Relaxed structures from a DFT study of the bcc Mo(110) / fcc Ir(111) junction

They can include metastable forms and reference structures, such as a clean host or a free molecule. Learned potentials proposed many of the starting structures, and made any amorphous part.

The stack (Ir60Mo55), relaxed in r2SCAN under constraints:
115
Lattice="8.1712 0 0 0.3032 9.4256 0 0 0 34" pbc="T T F"
Mo 1.499 0.428 6.5
Mo 4.498 1.285 6.5
Mo 7.497 2.142 6.5
Mo 2.325 2.999 6.5
Mo 5.324 3.856 6.5
Mo 0.152 4.713 6.5
Mo 3.151 5.57 6.5
Mo 6.149 6.427 6.5
Mo 0.977 7.283 6.5
Mo 3.976 8.14 6.5
Mo 6.975 8.997 6.5
Mo 0 0 8.728
Mo 2.999 0.857 8.728
Mo 5.998 1.714 8.728
Mo 0.826 2.571 8.728
Mo 3.824 3.427 8.728
Mo 6.823 4.284 8.728
Mo 1.651 5.141 8.728
Mo 4.65 5.998 8.728
Mo 7.649 6.855 8.728
Mo 2.477 7.712 8.728
Mo 5.476 8.569 8.728
Mo 4.499 1.286 10.949
Mo 5.329 3.869 10.949
Mo 3.97 8.131 10.948
Mo 1.501 0.429 10.953
Mo 7.498 2.141 10.957
Mo 2.329 2.995 10.957
Mo 0.157 4.708 10.959
Mo 3.151 5.561 10.963
Mo 6.15 6.437 10.963
Mo 0.973 7.284 10.958
Mo 6.972 9.003 10.959
Mo 2.997 0.832 13.167
Mo 6.002 1.752 13.165
Mo 0.846 2.563 13.183
Mo 3.86 3.411 13.179
Mo 6.856 4.296 13.177
Mo 1.653 5.132 13.18
Mo 4.649 6.002 13.19
Mo 7.643 6.853 13.178
Mo 2.445 7.701 13.173
Mo 5.441 8.596 13.182
Mo 8.453 9.421 13.178
Mo 1.49 0.435 15.414
Mo 4.51 1.313 15.404
Mo 7.501 2.093 15.435
Mo 2.414 2.941 15.376
Mo 5.503 3.965 15.42
Mo 3.149 5.493 15.356
Mo 6.15 6.541 15.387
Mo 3.807 8.072 15.419
Mo 6.894 9.062 15.357
Mo 0.229 4.639 15.484
Mo 0.879 7.282 15.456
Ir 3.052 1.166 17.596
Ir 5.883 1.173 17.628
Ir 1.994 8.259 17.639
Ir 0.394 1.175 17.726
Ir 4.425 3.492 17.661
Ir 7.226 3.55 17.664
Ir 1.748 3.571 17.746
Ir 7.484 8.201 17.697
Ir 4.794 8.253 17.718
Ir 5.933 5.819 17.771
Ir 0.544 5.919 17.76
Ir 3.268 5.957 17.792
Ir 1.746 1.97 19.937
Ir 4.48 1.964 19.926
Ir 3.171 4.321 19.949
Ir 0.636 9.04 19.947
Ir 3.373 9.043 19.933
Ir 7.192 1.973 19.967
Ir 0.441 4.316 19.995
Ir 5.889 4.291 19.968
Ir 1.917 6.681 19.991
Ir 4.654 6.699 19.971
Ir 7.354 6.663 19.957
Ir 6.097 9.057 19.953
Ir 1.704 0.396 22.166
Ir 4.425 0.398 22.169
Ir 7.158 0.401 22.176
Ir 0.408 2.748 22.18
Ir 3.129 2.747 22.168
Ir 5.842 2.742 22.181
Ir 1.838 5.109 22.182
Ir 4.558 5.106 22.176
Ir 7.276 5.106 22.184
Ir 0.561 7.467 22.179
Ir 3.291 7.475 22.179
Ir 6.014 7.473 22.179
Ir 0.339 1.179 24.371
Ir 3.063 1.179 24.371
Ir 5.787 1.179 24.371
Ir 1.777 3.535 24.371
Ir 4.501 3.535 24.371
Ir 7.225 3.535 24.371
Ir 0.491 5.892 24.371
Ir 3.215 5.892 24.371
Ir 5.939 5.892 24.371
Ir 1.929 8.248 24.371
Ir 4.652 8.248 24.371
Ir 7.376 8.248 24.371
Ir 1.714 1.964 26.589
Ir 4.438 1.964 26.589
Ir 7.161 1.964 26.589
Ir 0.428 4.321 26.589
Ir 3.152 4.321 26.589
Ir 5.875 4.321 26.589
Ir 1.866 6.677 26.589
Ir 4.589 6.677 26.589
Ir 7.313 6.677 26.589
Ir 0.579 9.034 26.589
Ir 3.303 9.034 26.589
Ir 6.027 9.034 26.589

The stack (Ir60Mo55), relaxed in r2SCAN under constraints:
115
Lattice="8.1712 0 0 0.3032 9.4256 0 0 0 34" pbc="T T F"
Mo 1.499 0.428 6.5
Mo 4.498 1.285 6.5
Mo 7.497 2.142 6.5
Mo 2.325 2.999 6.5
Mo 5.324 3.856 6.5
Mo 0.152 4.713 6.5
Mo 3.151 5.57 6.5
Mo 6.149 6.427 6.5
Mo 0.977 7.283 6.5
Mo 3.976 8.14 6.5
Mo 6.975 8.997 6.5
Mo 0 0 8.728
Mo 2.999 0.857 8.728
Mo 5.998 1.714 8.728
Mo 0.826 2.571 8.728
Mo 3.824 3.427 8.728
Mo 6.823 4.284 8.728
Mo 1.651 5.141 8.728
Mo 4.65 5.998 8.728
Mo 7.649 6.855 8.728
Mo 2.477 7.712 8.728
Mo 5.476 8.569 8.728
Mo 7.491 2.135 10.948
Mo 5.325 3.857 10.95
Mo 0.153 4.713 10.949
Mo 0.981 7.296 10.95
Mo 1.499 0.439 10.963
Mo 4.494 1.282 10.956
Mo 2.322 3.003 10.959
Mo 3.152 5.567 10.958
Mo 6.153 6.425 10.954
Mo 3.981 8.132 10.96
Mo 6.975 8.992 10.962
Mo 8.17 0.007 13.189
Mo 2.989 0.846 13.176
Mo 5.966 1.707 13.17
Mo 0.794 2.597 13.183
Mo 3.806 3.412 13.173
Mo 6.822 4.27 13.164
Mo 1.658 5.179 13.162
Mo 4.672 5.982 13.185
Mo 7.683 6.846 13.173
Mo 2.504 7.722 13.18
Mo 5.475 8.556 13.182
Mo 6.972 8.955 15.344
Mo 1.492 0.552 15.419
Mo 4.385 1.244 15.442
Mo 7.349 2.12 15.412
Mo 2.262 3.06 15.352
Mo 5.31 3.838 15.408
Mo 0.173 4.756 15.402
Mo 3.157 5.498 15.428
Mo 6.255 6.378 15.384
Mo 1.143 7.394 15.428
Mo 4.03 8.03 15.479
Ir 5.484 2.121 17.645
Ir 6.859 4.441 17.582
Ir 1.501 4.463 17.64
Ir 8.225 6.768 17.649
Ir 0.112 2.091 17.73
Ir 2.787 2.053 17.666
Ir 4.172 4.45 17.713
Ir 5.529 6.842 17.75
Ir 2.848 6.854 17.67
Ir 1.542 9.106 17.768
Ir 4.352 9.216 17.762
Ir 7.054 9.215 17.801
Ir 4.122 2.889 19.942
Ir 6.863 2.898 19.929
Ir 5.538 5.243 19.929
Ir 8.271 5.242 19.93
Ir 2.672 0.516 19.96
Ir 5.41 0.542 19.993
Ir 8.14 0.545 19.974
Ir 1.415 2.911 19.955
Ir 2.812 5.254 19.966
Ir 1.512 7.572 19.973
Ir 4.234 7.6 19.992
Ir 6.961 7.59 19.952
Ir 1.332 1.325 22.179
Ir 4.049 1.32 22.179
Ir 6.78 1.329 22.181
Ir 2.779 3.68 22.174
Ir 5.493 3.674 22.167
Ir 8.217 3.677 22.169
Ir 1.462 6.02 22.181
Ir 4.201 6.027 22.178
Ir 6.918 6.025 22.168
Ir 2.896 8.385 22.185
Ir 5.63 8.388 22.182
Ir 8.349 8.383 22.177
Ir 2.693 2.101 24.371
Ir 5.417 2.101 24.371
Ir 8.14 2.101 24.371
Ir 1.407 4.458 24.371
Ir 4.131 4.458 24.371
Ir 6.854 4.458 24.371
Ir 2.844 6.814 24.371
Ir 5.568 6.814 24.371
Ir 8.292 6.814 24.371
Ir 1.558 9.17 24.371
Ir 4.282 9.17 24.371
Ir 7.006 9.17 24.371
Ir 2.63 0.53 26.589
Ir 5.353 0.53 26.589
Ir 8.077 0.53 26.589
Ir 1.344 2.887 26.589
Ir 4.067 2.887 26.589
Ir 6.791 2.887 26.589
Ir 2.781 5.243 26.589
Ir 5.505 5.243 26.589
Ir 8.229 5.243 26.589
Ir 1.495 7.599 26.589
Ir 4.219 7.599 26.589
Ir 6.943 7.599 26.589

The stack (Ir60Mo55), relaxed in r2SCAN under constraints:
115
Lattice="8.1712 0 0 0.3032 9.4256 0 0 0 34" pbc="T T F"
Mo 1.499 0.428 6.5
Mo 4.498 1.285 6.5
Mo 7.497 2.142 6.5
Mo 2.325 2.999 6.5
Mo 5.324 3.856 6.5
Mo 0.152 4.713 6.5
Mo 3.151 5.57 6.5
Mo 6.149 6.427 6.5
Mo 0.977 7.283 6.5
Mo 3.976 8.14 6.5
Mo 6.975 8.997 6.5
Mo 0 0 8.728
Mo 2.999 0.857 8.728
Mo 5.998 1.714 8.728
Mo 0.826 2.571 8.728
Mo 3.824 3.427 8.728
Mo 6.823 4.284 8.728
Mo 1.651 5.141 8.728
Mo 4.65 5.998 8.728
Mo 7.649 6.855 8.728
Mo 2.477 7.712 8.728
Mo 5.476 8.569 8.728
Mo 1.496 0.415 10.95
Mo 2.324 2.999 10.948
Mo 5.322 3.855 10.949
Mo 3.156 5.576 10.949
Mo 4.494 1.285 10.954
Mo 7.495 2.145 10.958
Mo 0.154 4.709 10.958
Mo 6.153 6.431 10.957
Mo 0.978 7.274 10.963
Mo 3.976 8.144 10.963
Mo 6.97 9.006 10.961
Mo 2.967 0.861 13.173
Mo 5.976 1.73 13.185
Mo 0.819 2.531 13.159
Mo 3.827 3.438 13.163
Mo 6.841 4.302 13.17
Mo 1.681 5.118 13.181
Mo 4.681 6.006 13.17
Mo 7.659 6.868 13.176
Mo 2.478 7.704 13.19
Mo 5.474 8.581 13.187
Mo 8.446 9.415 13.18
Mo 0.211 4.649 15.347
Mo 1.34 0.318 15.43
Mo 4.395 1.33 15.395
Mo 7.492 2.215 15.426
Mo 2.303 2.955 15.396
Mo 5.34 3.878 15.403
Mo 3.288 5.582 15.415
Mo 6.262 6.479 15.44
Mo 0.986 7.158 15.434
Mo 3.969 8.176 15.362
Mo 6.923 9.114 15.483
Ir 2.446 0.959 17.626
Ir 0.99 3.263 17.624
Ir 3.8 3.285 17.557
Ir 5.166 5.606 17.623
Ir 7.87 5.675 17.645
Ir 7.821 0.868 17.659
Ir 6.488 3.28 17.695
Ir 2.376 5.64 17.731
Ir 5.143 0.893 17.753
Ir 3.915 7.945 17.821
Ir 6.61 7.935 17.761
Ir 1.256 8.047 17.77
Ir 2.385 2.49 19.929
Ir 5.122 2.498 19.932
Ir 3.786 4.825 19.93
Ir 6.524 4.837 19.942
Ir 6.444 0.129 20.007
Ir 0.988 0.169 19.984
Ir 3.703 0.151 19.967
Ir 7.848 2.47 19.972
Ir 1.053 4.806 19.958
Ir 2.514 7.178 19.99
Ir 5.253 7.177 20.008
Ir 7.983 7.209 19.968
Ir 2.34 0.913 22.187
Ir 5.053 0.915 22.192
Ir 7.779 0.913 22.203
Ir 1.043 3.266 22.19
Ir 3.766 3.268 22.173
Ir 6.486 3.267 22.182
Ir 2.469 5.617 22.186
Ir 5.194 5.618 22.178
Ir 7.921 5.623 22.177
Ir 1.192 7.981 22.191
Ir 3.909 7.978 22.196
Ir 6.635 7.978 22.197
Ir 0.976 1.695 24.376
Ir 3.7 1.695 24.376
Ir 6.424 1.695 24.376
Ir 2.414 4.051 24.376
Ir 5.138 4.051 24.376
Ir 7.861 4.051 24.376
Ir 1.128 6.407 24.376
Ir 3.852 6.407 24.376
Ir 6.575 6.407 24.376
Ir 2.565 8.764 24.376
Ir 5.289 8.764 24.376
Ir 8.013 8.764 24.376
Ir 0.913 0.124 26.594
Ir 3.637 0.124 26.594
Ir 6.36 0.124 26.594
Ir 2.351 2.48 26.594
Ir 5.074 2.48 26.594
Ir 7.798 2.48 26.594
Ir 1.065 4.836 26.594
Ir 3.788 4.836 26.594
Ir 6.512 4.836 26.594
Ir 2.502 7.193 26.594
Ir 5.226 7.193 26.594
Ir 7.95 7.193 26.594

The stack (Ir59Mo55), relaxed in r2SCAN under constraints:
114
Lattice="8.1712 0 0 0.3032 9.4256 0 0 0 34" pbc="T T F"
Mo 1.499 0.428 6.5
Mo 4.498 1.285 6.5
Mo 7.497 2.142 6.5
Mo 2.325 2.999 6.5
Mo 5.324 3.856 6.5
Mo 0.152 4.713 6.5
Mo 3.151 5.57 6.5
Mo 6.149 6.427 6.5
Mo 0.977 7.283 6.5
Mo 3.976 8.14 6.5
Mo 6.975 8.997 6.5
Mo 0 0 8.728
Mo 2.999 0.857 8.728
Mo 5.998 1.714 8.728
Mo 0.826 2.571 8.728
Mo 3.824 3.427 8.728
Mo 6.823 4.284 8.728
Mo 1.651 5.141 8.728
Mo 4.65 5.998 8.728
Mo 7.649 6.855 8.728
Mo 2.477 7.712 8.728
Mo 5.476 8.569 8.728
Mo 7.5 2.135 10.949
Mo 2.324 3.01 10.949
Mo 1.494 0.419 10.951
Mo 4.493 1.287 10.951
Mo 5.33 3.855 10.951
Mo 0.157 4.721 10.954
Mo 3.152 5.588 10.96
Mo 6.154 6.419 10.96
Mo 0.977 7.282 10.973
Mo 3.974 8.147 10.962
Mo 6.974 8.985 10.96
Mo 5.981 1.689 13.149
Mo 0.822 2.571 13.148
Mo 3.833 3.462 13.145
Mo 2.967 0.88 13.164
Mo 6.85 4.268 13.17
Mo 1.676 5.174 13.202
Mo 4.678 6.012 13.172
Mo 7.677 6.841 13.239
Mo 2.455 7.732 13.243
Mo 5.461 8.551 13.167
Mo 8.451 9.396 13.195
Mo 4.441 1.349 15.331
Mo 1.357 0.455 15.387
Mo 7.475 2.104 15.357
Mo 2.339 3.044 15.37
Mo 5.34 3.78 15.362
Mo 0.288 4.687 15.38
Mo 3.283 5.652 15.42
Mo 6.224 6.291 15.433
Mo 3.949 8.268 15.397
Mo 6.858 8.93 15.416
Mo 1.001 7.284 15.737
Ir 0.811 2.599 17.529
Ir 4.913 0.248 17.619
Ir 7.697 0.194 17.596
Ir 3.6 2.644 17.61
Ir 6.283 2.599 17.619
Ir 2.113 4.986 17.593
Ir 4.94 5.031 17.617
Ir 2.236 0.252 17.7
Ir 7.612 5.007 17.694
Ir 3.551 7.261 17.671
Ir 6.45 7.407 17.712
Ir 7.632 3.405 19.848
Ir 6.224 1.048 19.864
Ir 0.794 1.058 19.852
Ir 3.525 1.089 19.887
Ir 2.184 3.414 19.856
Ir 4.907 3.436 19.888
Ir 0.875 5.781 19.858
Ir 3.588 5.757 19.888
Ir 6.336 5.793 19.902
Ir 2.318 8.108 19.852
Ir 5.044 8.11 19.873
Ir 7.831 8.126 19.874
Ir 2.142 1.843 22.09
Ir 7.588 1.838 22.085
Ir 4.879 1.852 22.093
Ir 0.837 4.199 22.082
Ir 3.554 4.192 22.094
Ir 6.301 4.202 22.092
Ir 2.267 6.555 22.091
Ir 4.988 6.561 22.097
Ir 7.723 6.56 22.098
Ir 1.001 8.919 22.093
Ir 3.715 8.916 22.087
Ir 6.451 8.912 22.087
Ir 2.063 0.271 24.285
Ir 4.786 0.271 24.285
Ir 7.51 0.271 24.285
Ir 0.777 2.628 24.285
Ir 3.5 2.628 24.285
Ir 6.224 2.628 24.285
Ir 2.214 4.984 24.285
Ir 4.938 4.984 24.285
Ir 7.662 4.984 24.285
Ir 0.928 7.34 24.285
Ir 3.652 7.34 24.285
Ir 6.376 7.34 24.285
Ir 0.713 1.057 26.504
Ir 3.437 1.057 26.504
Ir 6.161 1.057 26.504
Ir 2.151 3.413 26.504
Ir 4.875 3.413 26.504
Ir 7.599 3.413 26.504
Ir 0.865 5.769 26.504
Ir 3.589 5.769 26.504
Ir 6.313 5.769 26.504
Ir 2.303 8.126 26.504
Ir 5.026 8.126 26.504
Ir 7.75 8.126 26.504

The stack (Ir59Mo55), relaxed in r2SCAN under constraints:
114
Lattice="8.1712 0 0 0.3032 9.4256 0 0 0 34" pbc="T T F"
Mo 1.499 0.428 6.5
Mo 4.498 1.285 6.5
Mo 7.497 2.142 6.5
Mo 2.325 2.999 6.5
Mo 5.324 3.856 6.5
Mo 0.152 4.713 6.5
Mo 3.151 5.57 6.5
Mo 6.149 6.427 6.5
Mo 0.977 7.283 6.5
Mo 3.976 8.14 6.5
Mo 6.975 8.997 6.5
Mo 0 0 8.728
Mo 2.999 0.857 8.728
Mo 5.998 1.714 8.728
Mo 0.826 2.571 8.728
Mo 3.824 3.427 8.728
Mo 6.823 4.284 8.728
Mo 1.651 5.141 8.728
Mo 4.65 5.998 8.728
Mo 7.649 6.855 8.728
Mo 2.477 7.712 8.728
Mo 5.476 8.569 8.728
Mo 4.501 1.278 10.948
Mo 7.496 2.153 10.949
Mo 1.495 0.429 10.951
Mo 2.331 2.998 10.951
Mo 5.329 3.864 10.954
Mo 0.152 4.732 10.96
Mo 3.155 5.562 10.96
Mo 6.15 6.426 10.973
Mo 0.976 7.29 10.961
Mo 3.975 8.127 10.961
Mo 6.97 8.988 10.952
Mo 2.983 0.831 13.147
Mo 5.994 1.715 13.148
Mo 0.834 2.605 13.144
Mo 8.14 0.02 13.163
Mo 3.85 3.412 13.169
Mo 6.847 4.318 13.2
Mo 1.679 5.156 13.172
Mo 4.679 5.985 13.239
Mo 7.627 6.875 13.247
Mo 2.461 7.693 13.166
Mo 5.454 8.539 13.194
Mo 1.446 0.491 15.33
Mo 4.475 1.246 15.354
Mo 7.511 2.188 15.368
Mo 2.34 2.924 15.362
Mo 5.457 3.829 15.385
Mo 0.28 4.792 15.42
Mo 3.224 5.435 15.44
Mo 0.953 7.411 15.407
Mo 3.862 8.072 15.418
Mo 6.837 9.029 15.395
Mo 6.175 6.432 15.74
Ir 5.978 1.736 17.512
Ir 3.285 1.743 17.604
Ir 0.598 1.787 17.596
Ir 7.262 4.129 17.575
Ir 1.926 4.178 17.605
Ir 5.029 8.734 17.583
Ir 2.231 8.822 17.609
Ir 4.599 4.148 17.694
Ir 0.522 6.394 17.665
Ir 3.445 6.551 17.717
Ir 7.724 8.82 17.707
Ir 5.968 0.215 19.848
Ir 3.232 0.188 19.862
Ir 0.548 0.251 19.894
Ir 4.629 2.541 19.851
Ir 1.901 2.586 19.891
Ir 7.352 2.557 19.857
Ir 0.577 4.892 19.89
Ir 3.305 4.932 19.908
Ir 6.035 4.927 19.854
Ir 7.483 7.245 19.858
Ir 2.037 7.27 19.879
Ir 4.833 7.283 19.874
Ir 0.528 1.79 22.107
Ir 3.259 1.779 22.09
Ir 5.977 1.78 22.087
Ir 1.968 4.137 22.109
Ir 4.687 4.134 22.097
Ir 7.403 4.135 22.093
Ir 0.674 6.489 22.097
Ir 3.406 6.499 22.102
Ir 6.129 6.492 22.076
Ir 2.123 8.85 22.093
Ir 4.856 8.849 22.08
Ir 7.577 8.851 22.093
Ir 1.882 0.996 24.284
Ir 4.606 0.996 24.284
Ir 7.33 0.996 24.284
Ir 0.596 3.353 24.284
Ir 3.32 3.353 24.284
Ir 6.043 3.353 24.284
Ir 2.034 5.709 24.284
Ir 4.757 5.709 24.284
Ir 7.481 5.709 24.284
Ir 0.748 8.065 24.284
Ir 3.471 8.065 24.284
Ir 6.195 8.065 24.284
Ir 0.508 0.211 26.502
Ir 3.231 0.211 26.502
Ir 5.955 0.211 26.502
Ir 1.945 2.567 26.502
Ir 4.669 2.567 26.502
Ir 7.393 2.567 26.502
Ir 0.659 4.924 26.502
Ir 3.383 4.924 26.502
Ir 6.107 4.924 26.502
Ir 2.097 7.28 26.502
Ir 4.821 7.28 26.502
Ir 7.544 7.28 26.502

The stack (Ir59Mo55), relaxed in r2SCAN under constraints:
114
Lattice="8.1712 0 0 0.3032 9.4256 0 0 0 34" pbc="T T F"
Mo 1.499 0.428 6.5
Mo 4.498 1.285 6.5
Mo 7.497 2.142 6.5
Mo 2.325 2.999 6.5
Mo 5.324 3.856 6.5
Mo 0.152 4.713 6.5
Mo 3.151 5.57 6.5
Mo 6.149 6.427 6.5
Mo 0.977 7.283 6.5
Mo 3.976 8.14 6.5
Mo 6.975 8.997 6.5
Mo 0 0 8.728
Mo 2.999 0.857 8.728
Mo 5.998 1.714 8.728
Mo 0.826 2.571 8.728
Mo 3.824 3.427 8.728
Mo 6.823 4.284 8.728
Mo 1.651 5.141 8.728
Mo 4.65 5.998 8.728
Mo 7.649 6.855 8.728
Mo 2.477 7.712 8.728
Mo 5.476 8.569 8.728
Mo 0.152 4.712 10.95
Mo 1.501 0.419 10.955
Mo 4.498 1.284 10.959
Mo 7.493 2.141 10.953
Mo 2.328 2.99 10.953
Mo 5.321 3.861 10.957
Mo 3.154 5.569 10.956
Mo 6.145 6.434 10.961
Mo 0.979 7.28 10.955
Mo 3.976 8.141 10.963
Mo 6.969 8.999 10.959
Mo 0.829 2.535 13.149
Mo 3.007 0.834 13.209
Mo 5.983 1.719 13.182
Mo 3.837 3.412 13.188
Mo 6.824 4.279 13.169
Mo 1.665 5.107 13.158
Mo 4.657 6 13.204
Mo 7.658 6.838 13.166
Mo 2.493 7.694 13.191
Mo 5.458 8.574 13.207
Mo 0.307 9.402 13.162
Mo 1.457 0.354 15.436
Mo 7.476 2.109 15.378
Mo 2.295 2.895 15.381
Mo 0.184 4.609 15.36
Mo 3.154 5.487 15.411
Mo 6.216 6.416 15.442
Mo 1.03 7.179 15.368
Mo 6.968 8.97 15.384
Mo 4.527 1.382 15.503
Mo 5.387 3.923 15.482
Mo 3.978 8.152 15.556
Ir 3.61 3.669 17.416
Ir 4.545 6.352 17.41
Ir 7.88 0.533 17.497
Ir 0.721 2.96 17.502
Ir 1.509 5.541 17.478
Ir 7.666 7.454 17.463
Ir 5.519 9.176 17.524
Ir 2.858 1.027 17.55
Ir 6.052 2.457 17.613
Ir 7.009 4.96 17.607
Ir 2.029 8.101 17.646
Ir 4.525 1.742 19.77
Ir 3.442 8.86 19.799
Ir 1.815 1.793 19.872
Ir 7.314 1.774 19.888
Ir 5.933 4.087 19.87
Ir 0.556 4.165 19.864
Ir 3.256 4.155 19.915
Ir 7.366 6.439 19.908
Ir 1.993 6.504 19.914
Ir 4.702 6.48 19.941
Ir 0.673 8.794 19.873
Ir 6.163 8.821 19.97
Ir 1.773 0.201 22.076
Ir 4.493 0.202 22.084
Ir 7.227 0.216 22.102
Ir 5.919 2.548 22.086
Ir 0.485 2.571 22.093
Ir 3.206 2.557 22.073
Ir 1.905 4.915 22.106
Ir 4.642 4.914 22.098
Ir 7.355 4.897 22.11
Ir 0.629 7.267 22.097
Ir 3.355 7.277 22.104
Ir 6.082 7.265 22.119
Ir 0.411 0.982 24.29
Ir 3.135 0.982 24.29
Ir 5.859 0.982 24.29
Ir 1.849 3.339 24.29
Ir 4.573 3.339 24.29
Ir 7.296 3.339 24.29
Ir 0.563 5.695 24.29
Ir 3.287 5.695 24.29
Ir 6.01 5.695 24.29
Ir 2.001 8.052 24.29
Ir 4.724 8.052 24.29
Ir 7.448 8.052 24.29
Ir 1.786 1.768 26.509
Ir 4.51 1.768 26.509
Ir 7.233 1.768 26.509
Ir 0.5 4.124 26.509
Ir 3.223 4.124 26.509
Ir 5.947 4.124 26.509
Ir 1.937 6.481 26.509
Ir 4.661 6.481 26.509
Ir 7.385 6.481 26.509
Ir 0.651 8.837 26.509
Ir 3.375 8.837 26.509
Ir 6.099 8.837 26.509

The stack (Ir60Mo56), relaxed in r2SCAN under constraints:
116
Lattice="8.1712 0 0 0.3032 9.4256 0 0 0 34" pbc="T T F"
Mo 1.499 0.428 6.5
Mo 4.498 1.285 6.5
Mo 7.497 2.142 6.5
Mo 2.325 2.999 6.5
Mo 5.324 3.856 6.5
Mo 0.152 4.713 6.5
Mo 3.151 5.57 6.5
Mo 6.149 6.427 6.5
Mo 0.977 7.283 6.5
Mo 3.976 8.14 6.5
Mo 6.975 8.997 6.5
Mo 0 0 8.728
Mo 2.999 0.857 8.728
Mo 5.998 1.714 8.728
Mo 0.826 2.571 8.728
Mo 3.824 3.427 8.728
Mo 6.823 4.284 8.728
Mo 1.651 5.141 8.728
Mo 4.65 5.998 8.728
Mo 7.649 6.855 8.728
Mo 2.477 7.712 8.728
Mo 5.476 8.569 8.728
Mo 1.503 0.429 10.909
Mo 4.515 1.275 10.945
Mo 2.334 2.999 10.938
Mo 0.971 7.285 10.937
Mo 3.972 8.123 10.949
Mo 6.961 9.008 10.945
Mo 7.501 2.161 10.952
Mo 5.338 3.859 10.966
Mo 0.153 4.727 10.964
Mo 3.148 5.555 10.956
Mo 6.132 6.427 10.964
Mo 0.002 0.034 13.146
Mo 3.025 0.828 13.145
Mo 0.877 2.56 13.126
Mo 2.427 7.739 13.135
Mo 6.061 1.711 13.195
Mo 3.884 3.333 13.193
Mo 6.949 4.351 13.221
Mo 1.633 5.159 13.22
Mo 4.499 5.944 13.206
Mo 7.612 6.954 13.194
Mo 5.412 8.565 13.196
Mo 4.788 1.556 15.55
Mo 6.65 8.734 15.534
Mo 2.137 1.628 15.573
Mo 7.613 1.656 15.566
Mo 0.876 3.912 15.628
Mo 6.201 3.885 15.629
Mo 3.555 4.055 15.638
Mo 7.903 6.195 15.633
Mo 2.43 6.326 15.627
Mo 5.275 6.379 15.595
Mo 1.104 8.642 15.581
Mo 3.824 8.629 15.581
Ir 0.817 0.801 17.772
Ir 3.542 0.797 17.772
Ir 6.271 0.813 17.762
Ir 4.962 3.146 17.805
Ir 2.256 3.151 17.812
Ir 7.701 3.162 17.796
Ir 1.026 5.521 17.833
Ir 3.756 5.548 17.818
Ir 6.458 5.517 17.821
Ir 2.447 7.884 17.792
Ir 5.181 7.895 17.773
Ir 7.89 7.871 17.779
Ir 6.539 8.669 20.048
Ir 2.209 1.588 20.056
Ir 4.933 1.586 20.054
Ir 7.659 1.59 20.052
Ir 0.926 3.944 20.066
Ir 6.372 3.942 20.063
Ir 3.652 3.953 20.063
Ir 2.379 6.308 20.065
Ir 5.108 6.318 20.064
Ir 7.827 6.308 20.065
Ir 1.087 8.665 20.056
Ir 3.811 8.663 20.059
Ir 2.157 0.02 22.283
Ir 4.881 0.02 22.283
Ir 7.607 0.023 22.283
Ir 0.867 2.376 22.283
Ir 3.591 2.377 22.281
Ir 6.312 2.375 22.285
Ir 2.309 4.735 22.285
Ir 5.031 4.736 22.284
Ir 7.752 4.732 22.285
Ir 1.028 7.092 22.285
Ir 3.752 7.093 22.286
Ir 6.477 7.094 22.285
Ir 0.803 0.805 24.475
Ir 3.527 0.805 24.475
Ir 6.251 0.805 24.475
Ir 2.241 3.162 24.475
Ir 4.964 3.162 24.475
Ir 7.688 3.162 24.475
Ir 0.955 5.518 24.475
Ir 3.678 5.518 24.475
Ir 6.402 5.518 24.475
Ir 2.392 7.874 24.475
Ir 5.116 7.874 24.475
Ir 7.84 7.874 24.475
Ir 2.178 1.59 26.694
Ir 4.901 1.59 26.694
Ir 7.625 1.59 26.694
Ir 0.891 3.947 26.694
Ir 3.615 3.947 26.694
Ir 6.339 3.947 26.694
Ir 2.329 6.303 26.694
Ir 5.053 6.303 26.694
Ir 7.777 6.303 26.694
Ir 1.043 8.66 26.694
Ir 3.767 8.66 26.694
Ir 6.491 8.66 26.694

One of the parted halves (Mo55), relaxed in r2SCAN with the first 22 atoms held:
55
Lattice="8.1712 0 0 0.3032 9.4256 0 0 0 34" pbc="T T F"
Mo 1.499 0.428 6.5
Mo 4.498 1.285 6.5
Mo 7.497 2.142 6.5
Mo 2.325 2.999 6.5
Mo 5.324 3.856 6.5
Mo 0.152 4.713 6.5
Mo 3.151 5.57 6.5
Mo 6.149 6.427 6.5
Mo 0.977 7.283 6.5
Mo 3.976 8.14 6.5
Mo 6.975 8.997 6.5
Mo 0 0 8.728
Mo 2.999 0.857 8.728
Mo 5.998 1.714 8.728
Mo 0.826 2.571 8.728
Mo 3.824 3.427 8.728
Mo 6.823 4.284 8.728
Mo 1.651 5.141 8.728
Mo 4.65 5.998 8.728
Mo 7.649 6.855 8.728
Mo 2.477 7.712 8.728
Mo 5.476 8.569 8.728
Mo 1.499 0.428 10.955
Mo 4.498 1.285 10.955
Mo 7.497 2.142 10.955
Mo 2.325 2.999 10.955
Mo 5.324 3.856 10.955
Mo 0.152 4.713 10.955
Mo 3.15 5.57 10.955
Mo 6.149 6.426 10.955
Mo 0.977 7.283 10.955
Mo 3.976 8.14 10.955
Mo 6.975 8.997 10.955
Mo 0 0 13.195
Mo 2.999 0.857 13.195
Mo 5.998 1.714 13.195
Mo 0.826 2.57 13.195
Mo 3.825 3.427 13.195
Mo 6.823 4.285 13.195
Mo 1.651 5.141 13.195
Mo 4.65 5.998 13.195
Mo 7.649 6.855 13.195
Mo 2.477 7.712 13.195
Mo 5.476 8.568 13.195
Mo 1.499 0.429 15.312
Mo 4.498 1.286 15.312
Mo 7.498 2.142 15.312
Mo 2.325 2.999 15.312
Mo 5.324 3.856 15.312
Mo 0.151 4.714 15.312
Mo 3.151 5.569 15.312
Mo 6.149 6.427 15.313
Mo 0.977 7.284 15.312
Mo 3.976 8.14 15.312
Mo 6.975 8.996 15.313
